Relaxed surfaces of SbTiVO6 (P42nm)

Miller indices refer to the conventional cell with roughly a = 4.6 Å, c = 9.1 Å. A slab's termination, or an adsorbate's site, needn't be the most stable one. Unless it was free, the lattice is the bulk crystal's, which may come from another functional.

A (110) slab with O2H added as an adsorbate (1 H, 74 O, 12 Sb, 12 Ti and 12 V atoms, net moment 1 μB), relaxed in r2SCAN+U with the first 36 atoms held:
111
Lattice="6.5359 0 0 0 18.2895 0 0 0 23.825" pbc="T T F"
O 6.509 1.514 6.158
O 0.025 4.589 6.239
O 6.511 7.582 6.217
O 6.509 10.659 6.158
O 0.026 13.734 6.239
O 6.512 16.726 6.217
Ti 6.484 3.016 7.235
Sb 3.286 4.609 7.2
V 0.003 6.098 7.212
Ti 6.484 12.162 7.235
Sb 3.285 13.753 7.2
V 0.003 15.243 7.213
O 4.47 0.032 7.256
O 2.012 2.706 7.257
O 1.978 6.316 7.311
O 4.536 6.25 7.292
O 2.011 9.11 7.348
O 4.469 9.178 7.256
O 2.012 11.852 7.257
O 4.536 15.394 7.292
O 1.979 15.461 7.312
O 2.011 18.255 7.348
Sb 6.524 0.01 7.393
O 4.572 2.912 7.378
Sb 6.523 9.156 7.393
O 4.572 12.057 7.379
V 3.262 1.539 7.563
Ti 3.245 7.636 7.581
V 3.262 10.685 7.563
Ti 3.246 16.78 7.582
O 6.53 1.505 8.703
O 0.05 4.592 8.672
O 6.481 7.666 8.72
O 6.53 10.649 8.703
O 0.05 13.737 8.673
O 6.481 16.81 8.72
O 3.252 4.555 9.261
O 3.264 13.707 9.292
O 3.29 1.521 9.441
O 3.284 7.649 9.415
O 3.292 10.692 9.414
O 3.299 16.786 9.409
O 1.337 3.096 10.644
O 5.219 3.108 10.64
Ti 3.28 3.222 10.578
O 1.335 12.211 10.628
Ti 3.284 12.388 10.638
O 1.309 18.261 10.646
V 0.002 1.528 10.651
Sb 0.017 4.589 10.656
O 1.295 6.132 10.669
V 3.27 6.06 10.667
O 5.246 6.108 10.658
Ti 6.516 7.661 10.658
O 1.306 9.091 10.659
O 5.213 9.109 10.674
Sb 3.257 9.187 10.667
V 0 10.676 10.656
O 5.233 12.245 10.655
Sb 0.034 13.724 10.653
V 3.28 15.246 10.747
O 5.271 15.247 10.68
O 1.297 15.275 10.653
Ti 6.533 16.792 10.662
Sb 3.264 18.252 10.723
O 5.226 18.264 10.69
O 3.267 1.593 11.898
O 3.278 7.652 11.924
O 3.282 10.695 11.912
O 3.272 4.532 12.015
O 3.227 13.645 12.032
O 3.256 16.796 12.002
O 0.012 1.54 12.608
O 0.005 4.583 12.648
O 6.501 7.654 12.61
O 0.02 10.641 12.624
O 0.088 13.666 12.637
O 0.049 16.81 12.599
V 3.273 1.548 13.652
Ti 3.253 7.653 13.744
V 3.279 10.697 13.771
O 4.616 15.314 13.78
Sb 0.015 0.017 13.9
O 2.049 0.112 13.897
O 4.506 0.115 13.885
Sb 6.534 9.142 13.932
O 4.602 12.039 13.948
O 2.019 2.748 13.987
O 4.522 2.749 13.988
O 1.99 6.262 14.014
O 4.535 6.26 14.029
O 2.017 9.093 14
O 1.993 15.448 14.042
Ti 0.005 2.996 14.086
Sb 3.267 4.633 14.074
V 6.526 6.089 14.108
O 4.486 9.149 14.066
O 2.028 11.858 14.092
Ti 6.507 12.143 14.063
Sb 3.323 13.791 14.075
V 0.017 15.195 14.055
Ti 3.289 16.803 14.18
O 6.535 4.562 15.077
O 6.529 7.554 15.106
O 0.045 13.781 15.069
O 6.402 16.787 15.11
O 0.004 1.525 15.156
O 6.521 10.646 15.159
O 3.055 17.432 15.938
H 4.905 16.712 16.01
O 3.972 16.338 16.087

A (110) slab with O2H added as an adsorbate (1 H, 74 O, 12 Sb, 12 Ti and 12 V atoms, net moment 1 μB), relaxed in r2SCAN+U with the first 36 atoms held:
111
Lattice="6.5359 0 0 0 18.2895 0 0 0 23.825" pbc="T T F"
O 6.509 1.514 6.158
O 0.025 4.589 6.239
O 6.511 7.582 6.217
O 6.509 10.659 6.158
O 0.026 13.734 6.239
O 6.512 16.726 6.217
Ti 6.484 3.016 7.235
Sb 3.286 4.609 7.2
V 0.003 6.098 7.212
Ti 6.484 12.162 7.235
Sb 3.285 13.753 7.2
V 0.003 15.243 7.213
O 4.47 0.032 7.256
O 2.012 2.706 7.257
O 1.978 6.316 7.311
O 4.536 6.25 7.292
O 2.011 9.11 7.348
O 4.469 9.178 7.256
O 2.012 11.852 7.257
O 4.536 15.394 7.292
O 1.979 15.461 7.312
O 2.011 18.255 7.348
Sb 6.524 0.01 7.393
O 4.572 2.912 7.378
Sb 6.523 9.156 7.393
O 4.572 12.057 7.379
V 3.262 1.539 7.563
Ti 3.245 7.636 7.581
V 3.262 10.685 7.563
Ti 3.246 16.78 7.582
O 6.53 1.505 8.703
O 0.05 4.592 8.672
O 6.481 7.666 8.72
O 6.53 10.649 8.703
O 0.05 13.737 8.673
O 6.481 16.81 8.72
O 3.254 4.553 9.289
O 3.251 13.671 9.276
O 3.284 1.547 9.415
O 3.285 7.684 9.407
O 3.284 10.674 9.414
O 3.284 16.79 9.408
O 1.292 6.137 10.637
O 5.255 6.097 10.627
Ti 6.513 7.617 10.64
O 1.271 9.159 10.628
O 5.251 9.175 10.624
V 6.534 10.681 10.644
O 1.298 12.187 10.616
O 5.265 12.215 10.603
Sb 0.026 13.74 10.646
Sb 3.255 0.034 10.663
V 6.534 1.529 10.661
O 1.333 3.076 10.657
O 5.229 3.101 10.655
Ti 3.285 3.243 10.665
Sb 0.027 4.578 10.658
V 3.273 6.093 10.686
Sb 3.258 9.17 10.73
Ti 3.287 12.338 10.66
V 3.27 15.186 10.652
O 5.248 15.237 10.657
O 1.298 15.27 10.662
Ti 6.511 16.811 10.659
O 1.302 18.232 10.661
O 5.213 18.252 10.662
O 3.282 1.548 11.903
O 3.3 7.629 11.925
O 3.309 10.767 11.872
O 3.284 16.78 11.902
O 3.256 4.526 12.042
O 3.26 13.647 12.021
O 6.469 7.625 12.537
O 6.509 10.683 12.454
O 6.529 1.5 12.614
O 0.037 4.589 12.644
O 0.038 13.723 12.634
O 6.483 16.8 12.606
O 1.951 9.152 13.584
O 4.521 9.22 13.735
Ti 3.245 16.761 13.732
V 3.259 1.538 13.764
Sb 6.514 9.142 13.808
V 3.23 10.64 13.783
Sb 6.522 0.016 13.926
O 4.571 2.892 13.951
O 4.528 6.236 14.034
O 1.966 6.28 13.992
Ti 3.225 7.672 13.964
O 1.991 11.874 13.991
O 4.582 12.047 13.952
O 1.976 15.439 13.99
O 4.538 15.375 14.009
O 2.006 18.233 13.975
O 4.474 0.007 14.061
O 2.003 2.696 14.059
Ti 6.474 3.017 14.094
Sb 3.272 4.626 14.114
V 6.529 6.092 14.089
Ti 6.478 12.215 14.057
Sb 3.291 13.715 14.137
V 0.003 15.267 14.1
O 6.516 7.614 15.031
O 0.016 4.589 15.078
O 0.028 10.62 15.053
O 0.029 13.72 15.079
O 6.512 16.709 15.105
O 6.508 1.504 15.17
O 3.125 8.383 15.759
O 3.081 9.826 15.83
H 2.161 9.97 16.12

A (110) slab with O2H added as an adsorbate (1 H, 74 O, 12 Sb, 12 Ti and 12 V atoms, net moment 1 μB), relaxed in r2SCAN+U with the first 36 atoms held:
111
Lattice="6.5359 0 0 0 18.2895 0 0 0 23.825" pbc="T T F"
O 6.509 1.514 6.158
O 0.025 4.589 6.239
O 6.511 7.582 6.217
O 6.509 10.659 6.158
O 0.026 13.734 6.239
O 6.512 16.726 6.217
Ti 6.484 3.016 7.235
Sb 3.286 4.609 7.2
V 0.003 6.098 7.212
Ti 6.484 12.162 7.235
Sb 3.285 13.753 7.2
V 0.003 15.243 7.213
O 4.47 0.032 7.256
O 2.012 2.706 7.257
O 1.978 6.316 7.311
O 4.536 6.25 7.292
O 2.011 9.11 7.348
O 4.469 9.178 7.256
O 2.012 11.852 7.257
O 4.536 15.394 7.292
O 1.979 15.461 7.312
O 2.011 18.255 7.348
Sb 6.524 0.01 7.393
O 4.572 2.912 7.378
Sb 6.523 9.156 7.393
O 4.572 12.057 7.379
V 3.262 1.539 7.563
Ti 3.245 7.636 7.581
V 3.262 10.685 7.563
Ti 3.246 16.78 7.582
O 6.53 1.505 8.703
O 0.05 4.592 8.672
O 6.481 7.666 8.72
O 6.53 10.649 8.703
O 0.05 13.737 8.673
O 6.481 16.81 8.72
O 3.246 4.536 9.277
O 3.255 13.688 9.278
O 3.283 1.551 9.425
O 3.279 7.671 9.407
O 3.281 10.659 9.429
O 3.289 16.802 9.415
Ti 3.278 3.217 10.626
Sb 0.013 4.603 10.646
O 1.29 6.126 10.647
O 5.244 6.098 10.62
Ti 6.513 7.662 10.629
V 6.533 10.681 10.638
O 1.336 12.229 10.646
O 5.232 12.259 10.632
Sb 3.263 0.033 10.684
V 0 1.536 10.659
O 1.316 3.094 10.684
O 5.229 3.108 10.671
V 3.269 6.088 10.676
O 1.292 9.093 10.68
O 5.224 9.108 10.679
Sb 3.256 9.151 10.746
Ti 3.289 12.332 10.655
Sb 0.029 13.725 10.66
V 3.275 15.186 10.656
O 5.257 15.248 10.672
O 1.299 15.276 10.669
Ti 6.523 16.792 10.663
O 1.308 18.249 10.676
O 5.222 18.266 10.685
O 3.267 1.56 11.922
O 3.291 7.597 11.948
O 3.314 10.739 11.91
O 3.28 16.781 11.924
O 3.269 4.518 12.012
O 3.266 13.659 12.039
O 6.467 7.558 12.579
O 6.496 10.689 12.583
O 6.515 16.794 12.609
O 6.528 1.52 12.663
O 6.523 4.636 12.669
O 0.04 13.698 12.659
O 1.947 9.086 13.615
V 3.261 1.51 13.797
O 4.505 9.131 13.815
Sb 6.501 9.121 13.79
V 3.224 10.625 13.814
Ti 3.269 16.757 13.756
O 1.97 2.971 14.05
Sb 3.255 4.561 14.004
O 1.94 6.156 13.972
O 4.549 6.167 14.007
Ti 3.206 7.674 13.963
O 4.567 12.005 14.024
O 1.985 15.445 14.021
O 4.545 15.371 14.034
O 2.016 18.258 14.043
Sb 6.531 18.255 13.95
O 4.549 2.976 14.052
Ti 6.525 2.969 14.075
V 6.5 6.037 14.096
O 1.993 11.825 14.067
Ti 6.461 12.117 14.073
Sb 3.283 13.719 14.103
V 0.018 15.201 14.126
O 4.512 18.266 14.065
O 6.531 7.507 15.03
O 6.517 4.686 15.121
O 0.029 10.537 15.121
O 0.038 13.699 15.086
O 6.522 16.695 15.13
O 6.534 1.521 15.165
O 3.052 8.295 15.776
O 3.011 9.732 15.887
H 2.073 9.881 16.119

A (110) slab (72 O, 12 Sb, 12 Ti and 12 V atoms), relaxed in r2SCAN+U with the first 36 atoms held:
108
Lattice="6.5359 0 0 0 18.2895 0 0 0 23.825" pbc="T T F"
O 6.509 1.514 6.158
O 0.025 4.589 6.239
O 6.511 7.582 6.217
O 6.509 10.659 6.158
O 0.026 13.734 6.239
O 6.512 16.726 6.217
Ti 6.484 3.016 7.235
Sb 3.286 4.609 7.2
V 0.003 6.098 7.212
Ti 6.484 12.162 7.235
Sb 3.285 13.753 7.2
V 0.003 15.243 7.213
O 4.47 0.032 7.256
O 2.012 2.706 7.257
O 1.978 6.316 7.311
O 4.536 6.25 7.292
O 2.011 9.11 7.348
O 4.469 9.178 7.256
O 2.012 11.852 7.257
O 4.536 15.394 7.292
O 1.979 15.461 7.312
O 2.011 18.255 7.348
Sb 6.524 0.01 7.393
O 4.572 2.912 7.378
Sb 6.523 9.156 7.393
O 4.572 12.057 7.379
V 3.262 1.539 7.563
Ti 3.245 7.636 7.581
V 3.262 10.685 7.563
Ti 3.246 16.78 7.582
O 6.53 1.505 8.703
O 0.05 4.592 8.672
O 6.481 7.666 8.72
O 6.53 10.649 8.703
O 0.05 13.737 8.673
O 6.481 16.81 8.72
O 3.254 4.538 9.281
O 3.255 13.683 9.282
O 3.285 1.554 9.418
O 3.285 7.648 9.409
O 3.285 10.699 9.418
O 3.285 16.792 9.41
Sb 3.256 0.034 10.662
V 6.534 1.529 10.662
O 1.334 3.082 10.662
O 5.229 3.108 10.662
Ti 3.285 3.229 10.663
Sb 0.027 4.587 10.662
O 1.297 6.136 10.662
V 3.27 6.054 10.661
O 5.249 6.101 10.662
Ti 6.513 7.656 10.662
O 1.306 9.095 10.662
O 5.212 9.116 10.661
Sb 3.256 9.179 10.662
V 6.535 10.674 10.663
O 1.335 12.226 10.662
O 5.229 12.253 10.664
Ti 3.286 12.373 10.663
Sb 0.027 13.731 10.662
V 3.271 15.199 10.662
O 5.25 15.246 10.662
O 1.297 15.282 10.662
Ti 6.513 16.8 10.663
O 1.306 18.24 10.662
O 5.212 18.26 10.661
O 3.284 1.554 11.906
O 3.285 7.647 11.913
O 3.284 10.699 11.905
O 3.286 16.793 11.914
O 3.254 4.54 12.041
O 3.254 13.685 12.042
O 6.53 1.503 12.62
O 6.481 7.666 12.603
O 6.53 10.649 12.621
O 6.482 16.811 12.604
O 0.049 4.591 12.651
O 0.051 13.737 12.652
Ti 3.244 7.637 13.742
Ti 3.246 16.781 13.743
V 3.261 1.539 13.762
V 3.263 10.685 13.762
Sb 6.524 0.01 13.931
O 4.572 2.914 13.945
Sb 6.523 9.155 13.931
O 4.574 12.059 13.944
O 1.977 6.319 14.011
O 4.535 6.252 14.03
O 2.01 9.109 13.976
O 4.537 15.393 14.032
O 1.979 15.464 14.013
O 2.011 18.253 13.976
O 4.47 0.032 14.069
O 2.012 2.707 14.068
Ti 6.483 3.018 14.088
Sb 3.286 4.61 14.124
V 0.002 6.099 14.111
O 4.469 9.178 14.068
O 2.013 11.85 14.064
Ti 6.485 12.162 14.089
Sb 3.288 13.753 14.124
V 0.003 15.243 14.113
O 0.024 4.59 15.085
O 6.51 7.582 15.108
O 0.027 13.735 15.086
O 6.512 16.727 15.108
O 6.509 1.515 15.165
O 6.51 10.66 15.166

A (110) slab with OH added as an adsorbate (1 H, 73 O, 12 Sb, 12 Ti and 12 V atoms, net moment 1 μB), relaxed in r2SCAN+U with the first 36 atoms held:
110
Lattice="6.5359 0 0 0 18.2895 0 0 0 23.825" pbc="T T F"
O 6.509 1.514 6.158
O 0.025 4.589 6.239
O 6.511 7.582 6.217
O 6.509 10.659 6.158
O 0.026 13.734 6.239
O 6.512 16.726 6.217
Ti 6.484 3.016 7.235
Sb 3.286 4.609 7.2
V 0.003 6.098 7.212
Ti 6.484 12.162 7.235
Sb 3.285 13.753 7.2
V 0.003 15.243 7.213
O 4.47 0.032 7.256
O 2.012 2.706 7.257
O 1.978 6.316 7.311
O 4.536 6.25 7.292
O 2.011 9.11 7.348
O 4.469 9.178 7.256
O 2.012 11.852 7.257
O 4.536 15.394 7.292
O 1.979 15.461 7.312
O 2.011 18.255 7.348
Sb 6.524 0.01 7.393
O 4.572 2.912 7.378
Sb 6.523 9.156 7.393
O 4.572 12.057 7.379
V 3.262 1.539 7.563
Ti 3.245 7.636 7.581
V 3.262 10.685 7.563
Ti 3.246 16.78 7.582
O 6.53 1.505 8.703
O 0.05 4.592 8.672
O 6.481 7.666 8.72
O 6.53 10.649 8.703
O 0.05 13.737 8.673
O 6.481 16.81 8.72
O 3.256 4.537 9.277
O 3.245 13.667 9.29
O 3.285 1.553 9.419
O 3.285 7.675 9.411
O 3.278 10.695 9.422
O 3.278 16.796 9.407
V 3.276 6.06 10.638
Ti 6.521 7.66 10.65
V 3.265 15.182 10.632
O 5.244 15.253 10.649
Sb 3.253 0.034 10.659
V 6.533 1.53 10.658
O 1.336 3.079 10.661
O 5.23 3.105 10.662
Ti 3.286 3.231 10.662
Sb 0.029 4.587 10.66
O 1.301 6.132 10.654
O 5.254 6.097 10.655
O 1.306 9.095 10.676
O 5.223 9.113 10.664
Sb 3.263 9.204 10.709
V 6.533 10.674 10.654
O 1.318 12.236 10.684
Ti 3.277 12.313 10.712
O 5.222 12.25 10.658
Sb 0.009 13.73 10.652
O 1.286 15.273 10.676
Ti 6.51 16.797 10.653
O 1.302 18.237 10.665
O 5.209 18.256 10.668
O 3.281 1.55 11.909
O 3.3 7.62 11.899
O 3.279 16.784 11.91
O 3.258 4.539 12.037
O 3.279 10.705 11.953
O 3.283 13.694 12.037
O 6.53 1.503 12.619
O 6.491 7.639 12.595
O 6.489 10.663 12.614
O 6.481 16.802 12.611
O 0.053 4.579 12.654
O 6.507 13.742 12.653
Ti 3.266 7.644 13.717
Ti 3.243 16.801 13.729
V 3.26 1.551 13.763
O 2.016 9.123 13.849
Sb 6.519 0.01 13.924
Sb 6.524 9.147 13.889
O 1.992 11.971 13.86
O 4.571 2.905 13.953
O 1.991 6.319 14.014
O 4.547 6.25 14.03
O 4.493 9.154 13.995
O 4.532 11.891 14.049
O 1.974 15.415 14.003
O 4.522 15.429 14.047
O 2.005 18.247 13.983
O 4.468 0.018 14.062
O 2.008 2.709 14.068
Ti 6.483 3.021 14.085
Sb 3.284 4.627 14.113
V 0.014 6.1 14.111
V 3.251 10.707 14.07
Ti 0.018 12.16 14.056
Sb 3.244 13.793 14.069
V 6.511 15.244 14.106
O 0.031 4.593 15.085
O 6.533 7.6 15.096
O 0.011 13.703 15.073
O 6.525 16.71 15.103
O 6.505 1.506 15.161
O 0.1 10.652 15.152
O 2.967 10.58 15.807
H 2.015 10.508 16.016

A (110) slab with OH added as an adsorbate (1 H, 73 O, 12 Sb, 12 Ti and 12 V atoms, net moment 1 μB), relaxed in r2SCAN+U with the first 36 atoms held:
110
Lattice="6.5359 0 0 0 18.2895 0 0 0 23.825" pbc="T T F"
O 6.509 1.514 6.158
O 0.025 4.589 6.239
O 6.511 7.582 6.217
O 6.509 10.659 6.158
O 0.026 13.734 6.239
O 6.512 16.726 6.217
Ti 6.484 3.016 7.235
Sb 3.286 4.609 7.2
V 0.003 6.098 7.212
Ti 6.484 12.162 7.235
Sb 3.285 13.753 7.2
V 0.003 15.243 7.213
O 4.47 0.032 7.256
O 2.012 2.706 7.257
O 1.978 6.316 7.311
O 4.536 6.25 7.292
O 2.011 9.11 7.348
O 4.469 9.178 7.256
O 2.012 11.852 7.257
O 4.536 15.394 7.292
O 1.979 15.461 7.312
O 2.011 18.255 7.348
Sb 6.524 0.01 7.393
O 4.572 2.912 7.378
Sb 6.523 9.156 7.393
O 4.572 12.057 7.379
V 3.262 1.539 7.563
Ti 3.245 7.636 7.581
V 3.262 10.685 7.563
Ti 3.246 16.78 7.582
O 6.53 1.505 8.703
O 0.05 4.592 8.672
O 6.481 7.666 8.72
O 6.53 10.649 8.703
O 0.05 13.737 8.673
O 6.481 16.81 8.72
O 3.258 4.55 9.278
O 3.244 13.637 9.301
O 3.287 1.548 9.417
O 3.29 7.704 9.417
O 3.287 10.701 9.407
O 3.279 16.796 9.402
O 1.339 3.084 10.649
V 3.279 6.074 10.635
O 5.257 6.115 10.645
O 1.302 6.155 10.639
O 1.264 9.19 10.646
O 5.266 9.21 10.641
O 5.276 12.184 10.65
Sb 0.008 13.759 10.647
V 3.265 15.178 10.643
O 5.239 15.253 10.624
Sb 3.253 0.026 10.666
V 6.534 1.531 10.658
O 5.232 3.111 10.654
Ti 3.288 3.226 10.662
Sb 0.033 4.583 10.655
Ti 6.524 7.63 10.661
Sb 3.259 9.241 10.693
V 6.524 10.698 10.658
O 1.261 12.17 10.665
O 1.29 15.273 10.652
Ti 6.51 16.814 10.661
O 1.301 18.243 10.654
O 5.212 18.262 10.659
Ti 3.27 12.354 10.776
O 3.283 1.555 11.899
O 3.305 7.662 11.871
O 3.267 10.714 11.948
O 3.277 16.778 11.894
O 3.259 4.547 12.021
O 3.284 13.68 12.008
O 0.003 1.51 12.614
O 0.065 4.6 12.631
O 6.501 7.675 12.565
O 6.505 10.637 12.578
O 6.507 13.764 12.613
O 6.482 16.812 12.593
Ti 3.275 7.644 13.708
Ti 3.232 16.715 13.731
V 3.261 1.518 13.759
O 1.967 12.135 13.813
Sb 6.523 0.013 13.926
O 4.581 2.913 13.921
O 2.021 9.107 13.868
Sb 0.002 9.171 13.908
O 4.55 12.073 13.937
O 4.469 0.025 14.047
O 1.999 6.324 13.978
O 4.56 6.25 13.993
O 4.516 9.151 13.989
Ti 0.014 12.225 14.022
O 1.964 15.403 13.988
O 4.527 15.413 14.022
O 2.005 18.247 13.971
O 2.021 2.698 14.069
Ti 6.488 3.01 14.08
Sb 3.302 4.608 14.11
V 0.027 6.101 14.092
V 3.261 10.68 14.066
V 6.507 15.268 14.093
Sb 3.251 13.67 14.359
O 0.041 4.602 15.065
O 0.005 7.596 15.077
O 0.097 10.683 15.125
O 6.533 13.742 15.064
O 6.519 16.727 15.104
O 6.503 1.52 15.162
O 2.95 10.714 15.797
H 1.998 10.693 16.016

A (110) slab with OH added as an adsorbate (1 H, 73 O, 12 Sb, 12 Ti and 12 V atoms, net moment 1 μB), relaxed in r2SCAN+U with the first 36 atoms held:
110
Lattice="6.5359 0 0 0 18.2895 0 0 0 23.825" pbc="T T F"
O 6.509 1.514 6.158
O 0.025 4.589 6.239
O 6.511 7.582 6.217
O 6.509 10.659 6.158
O 0.026 13.734 6.239
O 6.512 16.726 6.217
Ti 6.484 3.016 7.235
Sb 3.286 4.609 7.2
V 0.003 6.098 7.212
Ti 6.484 12.162 7.235
Sb 3.285 13.753 7.2
V 0.003 15.243 7.213
O 4.47 0.032 7.256
O 2.012 2.706 7.257
O 1.978 6.316 7.311
O 4.536 6.25 7.292
O 2.011 9.11 7.348
O 4.469 9.178 7.256
O 2.012 11.852 7.257
O 4.536 15.394 7.292
O 1.979 15.461 7.312
O 2.011 18.255 7.348
Sb 6.524 0.01 7.393
O 4.572 2.912 7.378
Sb 6.523 9.156 7.393
O 4.572 12.057 7.379
V 3.262 1.539 7.563
Ti 3.245 7.636 7.581
V 3.262 10.685 7.563
Ti 3.246 16.78 7.582
O 6.53 1.505 8.703
O 0.05 4.592 8.672
O 6.481 7.666 8.72
O 6.53 10.649 8.703
O 0.05 13.737 8.673
O 6.481 16.81 8.72
O 3.252 4.549 9.269
O 3.251 13.667 9.3
O 3.287 1.556 9.432
O 3.282 7.67 9.413
O 3.283 10.696 9.416
O 3.286 16.777 9.402
Sb 3.264 0.001 10.642
Ti 3.281 3.247 10.608
V 3.273 6.073 10.646
V 0.002 1.526 10.659
O 1.339 3.087 10.66
O 5.22 3.101 10.656
Sb 0.019 4.592 10.659
O 1.3 6.125 10.666
O 5.246 6.1 10.652
Ti 6.518 7.675 10.653
O 1.303 9.086 10.667
O 5.219 9.104 10.666
Sb 3.259 9.218 10.696
V 6.533 10.677 10.654
O 1.319 12.233 10.678
O 5.226 12.245 10.664
Sb 0.011 13.726 10.654
V 3.271 15.177 10.661
O 1.288 15.279 10.664
O 5.253 15.264 10.653
Ti 6.525 16.778 10.666
O 1.318 18.258 10.652
O 5.212 18.27 10.67
Ti 3.276 12.352 10.757
O 3.268 1.546 11.923
O 3.294 7.632 11.903
O 3.271 16.794 11.909
O 3.274 4.531 12.026
O 3.262 10.689 11.966
O 3.289 13.709 12.052
O 0.003 1.517 12.627
O 6.499 7.634 12.604
O 6.505 10.644 12.595
O 6.521 13.765 12.637
O 6.53 16.848 12.603
O 0.009 4.576 12.655
V 3.272 1.533 13.68
Ti 3.268 7.66 13.713
O 1.96 12.105 13.825
Ti 3.267 16.738 13.753
Sb 0.002 0.025 13.948
O 2.011 9.071 13.885
Sb 6.532 9.161 13.893
O 4.567 12.038 13.937
O 2.066 0.065 14.028
O 4.47 0.068 14.034
O 2.02 2.717 14.002
O 4.52 2.723 13.994
O 2.001 6.25 14.014
O 4.54 6.242 14.034
O 4.513 9.115 14.008
Ti 0.02 12.201 14.004
O 1.972 15.474 14.011
O 4.567 15.487 14.024
Ti 0.005 3.008 14.1
Sb 3.269 4.647 14.083
V 6.535 6.106 14.103
V 3.265 10.67 14.053
V 6.534 15.257 14.123
Sb 3.267 13.671 14.201
O 0.005 4.557 15.082
O 0.011 7.563 15.087
O 0.096 10.662 15.127
O 0.006 13.77 15.071
O 0.007 16.781 15.129
O 0 1.54 15.187
O 2.947 10.677 15.783
H 1.995 10.667 16.001

A (110) slab with OH added as an adsorbate (1 H, 73 O, 12 Sb, 12 Ti and 12 V atoms, net moment 1 μB), relaxed in r2SCAN+U with the first 36 atoms held:
110
Lattice="6.5359 0 0 0 18.2895 0 0 0 23.825" pbc="T T F"
O 6.509 1.514 6.158
O 0.025 4.589 6.239
O 6.511 7.582 6.217
O 6.509 10.659 6.158
O 0.026 13.734 6.239
O 6.512 16.726 6.217
Ti 6.484 3.016 7.235
Sb 3.286 4.609 7.2
V 0.003 6.098 7.212
Ti 6.484 12.162 7.235
Sb 3.285 13.753 7.2
V 0.003 15.243 7.213
O 4.47 0.032 7.256
O 2.012 2.706 7.257
O 1.978 6.316 7.311
O 4.536 6.25 7.292
O 2.011 9.11 7.348
O 4.469 9.178 7.256
O 2.012 11.852 7.257
O 4.536 15.394 7.292
O 1.979 15.461 7.312
O 2.011 18.255 7.348
Sb 6.524 0.01 7.393
O 4.572 2.912 7.378
Sb 6.523 9.156 7.393
O 4.572 12.057 7.379
V 3.262 1.539 7.563
Ti 3.245 7.636 7.581
V 3.262 10.685 7.563
Ti 3.246 16.78 7.582
O 6.53 1.505 8.703
O 0.05 4.592 8.672
O 6.481 7.666 8.72
O 6.53 10.649 8.703
O 0.05 13.737 8.673
O 6.481 16.81 8.72
O 3.256 4.518 9.28
O 3.247 13.676 9.296
O 3.289 1.564 9.408
O 3.288 7.669 9.408
O 3.284 10.69 9.413
O 3.282 16.81 9.401
O 1.282 0.014 10.613
Sb 3.256 0.041 10.649
O 5.237 0.034 10.615
O 1.301 3.036 10.632
O 5.268 3.064 10.636
Sb 0.033 4.605 10.648
O 1.308 6.126 10.645
V 3.277 6.06 10.637
V 6.534 10.679 10.65
V 3.268 15.187 10.64
O 5.249 15.265 10.632
V 6.535 1.539 10.673
Ti 3.289 3.224 10.662
O 5.251 6.09 10.652
Ti 6.52 7.684 10.651
O 1.304 9.087 10.661
O 5.223 9.106 10.662
Sb 3.261 9.214 10.696
O 1.318 12.233 10.671
O 5.225 12.245 10.653
Sb 0.01 13.722 10.65
O 1.283 15.288 10.657
Ti 6.514 16.76 10.658
Ti 3.276 12.351 10.764
O 3.287 1.57 11.877
O 3.298 7.623 11.884
O 3.282 16.805 11.874
O 3.257 4.512 12.018
O 3.264 10.693 11.956
O 3.286 13.709 12.039
O 6.534 1.477 12.481
O 0.068 4.59 12.633
O 6.507 7.641 12.598
O 6.506 10.652 12.589
O 6.508 13.762 12.626
O 6.48 16.854 12.569
V 3.263 1.536 13.731
Ti 3.274 7.63 13.703
Ti 3.232 16.741 13.725
O 1.954 12.105 13.814
O 2.002 0.001 13.926
Sb 6.524 -0.002 13.94
O 4.595 2.916 13.88
O 2.018 9.08 13.875
Sb 0.002 9.172 13.889
O 4.565 12.043 13.928
O 4.471 0.069 14.015
O 2.012 2.728 14.014
O 4.564 6.231 13.995
O 2.006 6.288 13.992
O 4.521 9.124 13.998
Ti 0.021 12.195 13.999
O 1.95 15.462 13.967
O 4.546 15.482 14.005
Ti 6.501 3.093 14.069
Sb 3.311 4.602 14.146
V 0.026 6.143 14.092
V 3.268 10.661 14.052
V 6.51 15.236 14.11
Sb 3.262 13.67 14.2
O 6.516 1.544 15.09
O 0.028 4.588 15.084
O 0.011 7.581 15.092
O 0.097 10.671 15.127
O 6.529 13.768 15.069
O 6.525 16.759 15.118
O 2.953 10.693 15.783
H 2.002 10.681 16.004
